Relaxed structures: Pnma Sb2S3(100) on Fm-3m CaF2(110)

1 cell of Sb2S3(100) on 2 of CaF2(110), with [010] along [1-10]; the film is strained by +0.0% and −3.3% in the plane and +1.4% along its normal. The learned potential PET-MAD placed the film on the substrate, for up to three pairs of terminations. DFT then relaxed up to 6 Å on each side of the interface, with the rest of the substrate held and the rest of the film rigid, and the same atoms of each slab alone.

The strained slab of Pnma Sb2S3(100) alone (24 S and 16 Sb atoms), relaxed in r2SCAN+rVV10:
40
Lattice="3.8374 0 0 0 10.8537 0 0 0 35.84" pbc="T T F"
S 0.024 5.804 6.771
Sb 1.942 7.429 7.509
S 1.941 2.965 7.582
S 0.023 9.236 8.728
Sb 0.023 4.118 8.757
Sb 1.942 0.508 9.558
S 1.943 6.486 9.761
S 0.023 1.833 10.624
Sb 0.024 8.183 10.956
S 1.943 9.943 11.634
S 0.026 4.509 12.635
Sb 1.947 2.8 13.288
S 1.936 7.218 13.58
S 0.03 1.062 14.479
Sb 0.018 5.973 14.716
Sb 1.95 9.711 15.307
S 1.941 3.802 15.554
S 0.033 8.492 16.456
Sb 0.025 2.052 16.755
S 1.942 0.342 17.388
S 0.022 5.753 18.434
Sb 1.938 7.463 19.096
S 1.945 3.049 19.379
S 0.019 9.212 20.275
Sb 0.025 4.287 20.519
Sb 1.935 0.544 21.124
S 1.941 6.463 21.367
S 0.015 1.771 22.267
Sb 0.019 8.221 22.545
S 1.939 9.93 23.211
S 0.02 4.513 24.201
Sb 1.938 2.759 24.894
S 1.937 7.254 25.226
S 0.025 1.077 26.066
Sb 0.019 5.904 26.29
Sb 1.941 9.514 27.044
S 1.938 3.835 27.114
Sb 0.019 1.994 28.335
S 0.022 8.406 28.251
S 1.938 0.382 29.05
